Relaxed surfaces of AlCuZn4S6 (C222)

Miller indices refer to the conventional cell with roughly a = 5.4 Å, b = 16.1 Å, c = 5.4 Å. A slab's termination, or an adsorbate's site, needn't be the most stable one. Unless it was free, the lattice is the bulk crystal's, which may come from another functional.

A (101) slab with CO added as an adsorbate (5 Al, 1 C, 5 Cu, 1 O, 30 S and 20 Zn atoms), relaxed in r2SCAN with the first 36 atoms held:
62
Lattice="7.5755 0 0 0 16.0236 0 0 0 21.7593" pbc="T T F"
S 7.553 14.726 5.506
S 0.002 3.967 5.738
S 3.78 4.016 5.704
S 3.821 9.285 5.739
S 7.534 9.272 5.731
S 3.794 14.765 5.85
Zn 1.913 2.904 6.26
Zn 5.657 2.922 6.27
Cu 1.892 8.328 6.333
Zn 1.793 13.729 6.258
Zn 5.772 13.677 6.286
Al 5.677 8.316 6.366
Cu 7.572 15.755 7.548
Zn 3.755 10.596 7.649
S 1.871 1.167 7.741
S 5.701 1.168 7.735
Zn 0.023 5.239 7.667
Zn 3.76 5.24 7.671
Zn 0.028 10.566 7.651
S 5.692 11.93 7.746
S 1.877 11.971 7.704
Al 3.788 15.973 7.739
S 1.891 6.627 7.784
S 5.679 6.595 7.765
Zn 5.68 2.535 9.63
Zn 1.892 2.553 9.63
S 3.797 3.913 9.633
S 7.564 3.913 9.626
Al 1.892 7.943 9.63
Cu 5.68 7.986 9.63
S 0.035 9.268 9.636
S 3.75 9.268 9.623
Zn 1.892 13.288 9.63
Zn 5.68 13.289 9.63
S 3.786 14.676 9.63
S 7.574 14.676 9.629
S 1.913 1.167 11.519
S 5.659 1.17 11.526
S 5.681 6.593 11.494
S 1.894 6.653 11.489
S 5.669 11.926 11.515
Al 7.572 15.971 11.521
Zn 0.035 5.252 11.576
Zn 3.753 5.252 11.581
Zn 0.035 10.591 11.605
Zn 3.754 10.563 11.601
S 1.908 11.969 11.554
Cu 3.788 15.754 11.711
Al 5.683 8.32 12.892
Zn 1.871 2.906 12.994
Zn 5.703 2.933 12.98
Zn 1.993 13.725 13.002
Zn 5.587 13.674 12.972
S 7.566 14.762 13.408
S 0.007 4.024 13.547
S 3.779 3.976 13.513
Cu 1.89 7.855 13.486
S 3.799 9.237 13.481
S 7.565 9.249 13.476
S 3.807 14.725 13.753
C 1.886 6.856 15.02
O 1.884 6.346 16.033

A (101) slab with CO added as an adsorbate (5 Al, 1 C, 5 Cu, 1 O, 30 S and 20 Zn atoms), relaxed in r2SCAN with the first 36 atoms held:
62
Lattice="7.5755 0 0 0 16.0236 0 0 0 21.7593" pbc="T T F"
S 7.553 14.726 5.506
S 0.002 3.967 5.738
S 3.78 4.016 5.704
S 3.821 9.285 5.739
S 7.534 9.272 5.731
S 3.794 14.765 5.85
Zn 1.913 2.904 6.26
Zn 5.657 2.922 6.27
Cu 1.892 8.328 6.333
Zn 1.793 13.729 6.258
Zn 5.772 13.677 6.286
Al 5.677 8.316 6.366
Cu 7.572 15.755 7.548
Zn 3.755 10.596 7.649
S 1.871 1.167 7.741
S 5.701 1.168 7.735
Zn 0.023 5.239 7.667
Zn 3.76 5.24 7.671
Zn 0.028 10.566 7.651
S 5.692 11.93 7.746
S 1.877 11.971 7.704
Al 3.788 15.973 7.739
S 1.891 6.627 7.784
S 5.679 6.595 7.765
Zn 5.68 2.535 9.63
Zn 1.892 2.553 9.63
S 3.797 3.913 9.633
S 7.564 3.913 9.626
Al 1.892 7.943 9.63
Cu 5.68 7.986 9.63
S 0.035 9.268 9.636
S 3.75 9.268 9.623
Zn 1.892 13.288 9.63
Zn 5.68 13.289 9.63
S 3.786 14.676 9.63
S 7.574 14.676 9.629
S 1.912 1.177 11.528
S 5.66 1.169 11.527
S 1.894 6.633 11.482
S 5.68 6.628 11.49
S 5.668 11.926 11.514
S 1.906 11.955 11.549
Al 7.575 15.969 11.522
Zn 0.007 5.264 11.567
Zn 3.779 5.262 11.57
Zn 3.77 10.546 11.615
Zn 0.016 10.573 11.619
Cu 3.784 15.756 11.708
Zn 1.87 2.927 12.993
Zn 5.706 2.928 12.977
Cu 1.891 8.321 12.955
Zn 1.992 13.71 12.991
Zn 5.586 13.672 12.97
Al 5.683 8.174 13.116
S 7.569 14.758 13.407
S 3.789 3.987 13.514
S 3.821 9.279 13.545
S 7.542 9.29 13.54
S 7.574 4.039 13.55
S 3.802 14.72 13.747
C 5.678 6.968 14.876
O 5.667 6.466 15.879

A (101) slab (5 Al, 5 Cu, 30 S and 20 Zn atoms), relaxed in r2SCAN with the first 36 atoms held:
60
Lattice="7.5755 0 0 0 16.0236 0 0 0 21.7593" pbc="T T F"
S 7.553 14.726 5.506
S 0.002 3.967 5.738
S 3.78 4.016 5.704
S 3.821 9.285 5.739
S 7.534 9.272 5.731
S 3.794 14.765 5.85
Zn 1.913 2.904 6.26
Zn 5.657 2.922 6.27
Cu 1.892 8.328 6.333
Zn 1.793 13.729 6.258
Zn 5.772 13.677 6.286
Al 5.677 8.316 6.366
Cu 7.572 15.755 7.548
Zn 3.755 10.596 7.649
S 1.871 1.167 7.741
S 5.701 1.168 7.735
Zn 0.023 5.239 7.667
Zn 3.76 5.24 7.671
Zn 0.028 10.566 7.651
S 5.692 11.93 7.746
S 1.877 11.971 7.704
Al 3.788 15.973 7.739
S 1.891 6.627 7.784
S 5.679 6.595 7.765
Zn 5.68 2.535 9.63
Zn 1.892 2.553 9.63
S 3.797 3.913 9.633
S 7.564 3.913 9.626
Al 1.892 7.943 9.63
Cu 5.68 7.986 9.63
S 0.035 9.268 9.636
S 3.75 9.268 9.623
Zn 1.892 13.288 9.63
Zn 5.68 13.289 9.63
S 3.786 14.676 9.63
S 7.574 14.676 9.629
S 1.914 1.166 11.517
S 5.661 1.168 11.524
S 1.897 6.627 11.474
S 5.683 6.598 11.497
S 5.668 11.928 11.514
Al 7.573 15.971 11.522
Zn 0.025 5.241 11.587
Zn 3.765 5.24 11.593
Zn 0.031 10.596 11.609
Zn 3.755 10.564 11.611
S 1.908 11.973 11.554
Cu 3.791 15.754 11.711
Cu 1.903 8.328 12.919
Al 5.685 8.319 12.899
Zn 1.875 2.904 12.999
Zn 5.704 2.922 12.99
Zn 1.991 13.731 13.002
Zn 5.589 13.675 12.974
S 7.566 14.764 13.412
S 3.785 3.968 13.521
S 3.827 9.277 13.533
S 7.548 9.283 13.516
S 0.007 4.014 13.554
S 3.808 14.727 13.753

A (101) slab (5 Al, 5 Cu, 30 S and 20 Zn atoms), relaxed in HSE06+D4 with the first 36 atoms held:
60
Lattice="7.5755 0 0 0 16.0236 0 0 0 21.7593" pbc="T T F"
S 7.553 14.726 5.506
S 0.002 3.967 5.738
S 3.78 4.016 5.704
S 3.821 9.285 5.739
S 7.534 9.272 5.731
S 3.794 14.765 5.85
Zn 1.913 2.904 6.26
Zn 5.657 2.922 6.27
Cu 1.892 8.328 6.333
Zn 1.793 13.729 6.258
Zn 5.772 13.677 6.286
Al 5.677 8.316 6.366
Cu 7.572 15.755 7.548
Zn 3.755 10.596 7.649
S 1.871 1.167 7.741
S 5.701 1.168 7.735
Zn 0.023 5.239 7.667
Zn 3.76 5.24 7.671
Zn 0.028 10.566 7.651
S 5.692 11.93 7.746
S 1.877 11.971 7.704
Al 3.788 15.973 7.739
S 1.891 6.627 7.784
S 5.679 6.595 7.765
Zn 5.68 2.535 9.63
Zn 1.892 2.553 9.63
S 3.797 3.913 9.633
S 7.564 3.913 9.626
Al 1.892 7.943 9.63
Cu 5.68 7.986 9.63
S 0.035 9.268 9.636
S 3.75 9.268 9.623
Zn 1.892 13.288 9.63
Zn 5.68 13.289 9.63
S 3.786 14.676 9.63
S 7.574 14.676 9.629
S 1.897 6.622 11.447
S 1.896 1.165 11.504
S 5.676 1.167 11.511
S 5.681 6.595 11.496
S 5.667 11.93 11.501
S 1.905 11.969 11.545
Al 7.572 15.969 11.499
Zn 0.024 5.248 11.571
Zn 3.766 5.241 11.578
Zn 0.025 10.6 11.592
Zn 3.757 10.57 11.59
Cu 3.788 15.777 11.703
Cu 1.889 8.304 12.934
Al 5.682 8.319 12.873
Zn 1.865 2.89 13
Zn 5.714 2.911 12.991
Zn 1.987 13.714 13.01
Zn 5.59 13.663 12.981
S 7.565 14.775 13.386
S 0.008 4.031 13.543
S 3.784 3.96 13.5
S 3.838 9.277 13.51
S 7.521 9.292 13.503
S 3.806 14.723 13.75

A (101) slab with CO added as an adsorbate (5 Al, 1 C, 5 Cu, 1 O, 30 S and 20 Zn atoms), relaxed in HSE06+D4 with the first 36 atoms held:
62
Lattice="7.5755 0 0 0 16.0236 0 0 0 21.7593" pbc="T T F"
S 7.553 14.726 5.506
S 0.002 3.967 5.738
S 3.78 4.016 5.704
S 3.821 9.285 5.739
S 7.534 9.272 5.731
S 3.794 14.765 5.85
Zn 1.913 2.904 6.26
Zn 5.657 2.922 6.27
Cu 1.892 8.328 6.333
Zn 1.793 13.729 6.258
Zn 5.772 13.677 6.286
Al 5.677 8.316 6.366
Cu 7.572 15.755 7.548
Zn 3.755 10.596 7.649
S 1.871 1.167 7.741
S 5.701 1.168 7.735
Zn 0.023 5.239 7.667
Zn 3.76 5.24 7.671
Zn 0.028 10.566 7.651
S 5.692 11.93 7.746
S 1.877 11.971 7.704
Al 3.788 15.973 7.739
S 1.891 6.627 7.784
S 5.679 6.595 7.765
Zn 5.68 2.535 9.63
Zn 1.892 2.553 9.63
S 3.797 3.913 9.633
S 7.564 3.913 9.626
Al 1.892 7.943 9.63
Cu 5.68 7.986 9.63
S 0.035 9.268 9.636
S 3.75 9.268 9.623
Zn 1.892 13.288 9.63
Zn 5.68 13.289 9.63
S 3.786 14.676 9.63
S 7.574 14.676 9.629
S 1.897 1.175 11.514
S 5.674 1.167 11.513
S 1.895 6.626 11.455
S 5.68 6.622 11.489
S 1.904 11.949 11.537
S 5.667 11.926 11.502
Al 7.574 15.969 11.499
Zn 0.008 5.268 11.551
Zn 3.779 5.264 11.557
Zn 3.772 10.549 11.601
Zn 0.011 10.575 11.605
Cu 3.783 15.774 11.702
Zn 1.868 2.913 12.993
Zn 5.709 2.915 12.977
Cu 1.891 8.298 12.961
Zn 1.986 13.692 12.996
Zn 5.59 13.658 12.976
Al 5.682 8.18 13.086
S 7.568 14.77 13.382
S 0 4.045 13.536
S 3.788 3.985 13.497
S 3.835 9.279 13.528
S 7.524 9.289 13.524
S 3.8 14.711 13.745
C 5.674 6.921 14.844
O 5.659 6.372 15.814

A (101) slab with CO added as an adsorbate (5 Al, 1 C, 5 Cu, 1 O, 30 S and 20 Zn atoms), relaxed in HSE06+D4 with the first 36 atoms held:
62
Lattice="7.5755 0 0 0 16.0236 0 0 0 21.7593" pbc="T T F"
S 7.553 14.726 5.506
S 0.002 3.967 5.738
S 3.78 4.016 5.704
S 3.821 9.285 5.739
S 7.534 9.272 5.731
S 3.794 14.765 5.85
Zn 1.913 2.904 6.26
Zn 5.657 2.922 6.27
Cu 1.892 8.328 6.333
Zn 1.793 13.729 6.258
Zn 5.772 13.677 6.286
Al 5.677 8.316 6.366
Cu 7.572 15.755 7.548
Zn 3.755 10.596 7.649
S 1.871 1.167 7.741
S 5.701 1.168 7.735
Zn 0.023 5.239 7.667
Zn 3.76 5.24 7.671
Zn 0.028 10.566 7.651
S 5.692 11.93 7.746
S 1.877 11.971 7.704
Al 3.788 15.973 7.739
S 1.891 6.627 7.784
S 5.679 6.595 7.765
Zn 5.68 2.535 9.63
Zn 1.892 2.553 9.63
S 3.797 3.913 9.633
S 7.564 3.913 9.626
Al 1.892 7.943 9.63
Cu 5.68 7.986 9.63
S 0.035 9.268 9.636
S 3.75 9.268 9.623
Zn 1.892 13.288 9.63
Zn 5.68 13.289 9.63
S 3.786 14.676 9.63
S 7.574 14.676 9.629
S 1.899 1.164 11.505
S 5.674 1.171 11.514
S 5.681 6.59 11.496
S 1.894 6.651 11.463
S 5.67 11.92 11.502
S 1.906 11.966 11.544
Al 7.571 15.972 11.498
Zn 0.034 5.258 11.559
Zn 3.753 5.258 11.565
Zn 0.035 10.587 11.594
Zn 3.753 10.561 11.589
Cu 3.79 15.772 11.702
Al 5.683 8.315 12.879
Zn 1.869 2.891 12.994
Zn 5.705 2.923 12.982
Zn 1.987 13.712 13.007
Zn 5.593 13.657 12.975
Cu 1.892 7.862 13.449
S 7.565 14.776 13.383
S 0.009 4.031 13.533
S 3.778 3.977 13.496
S 3.813 9.236 13.47
S 7.552 9.246 13.465
S 3.809 14.716 13.748
C 1.901 6.798 14.989
O 1.918 6.241 15.967
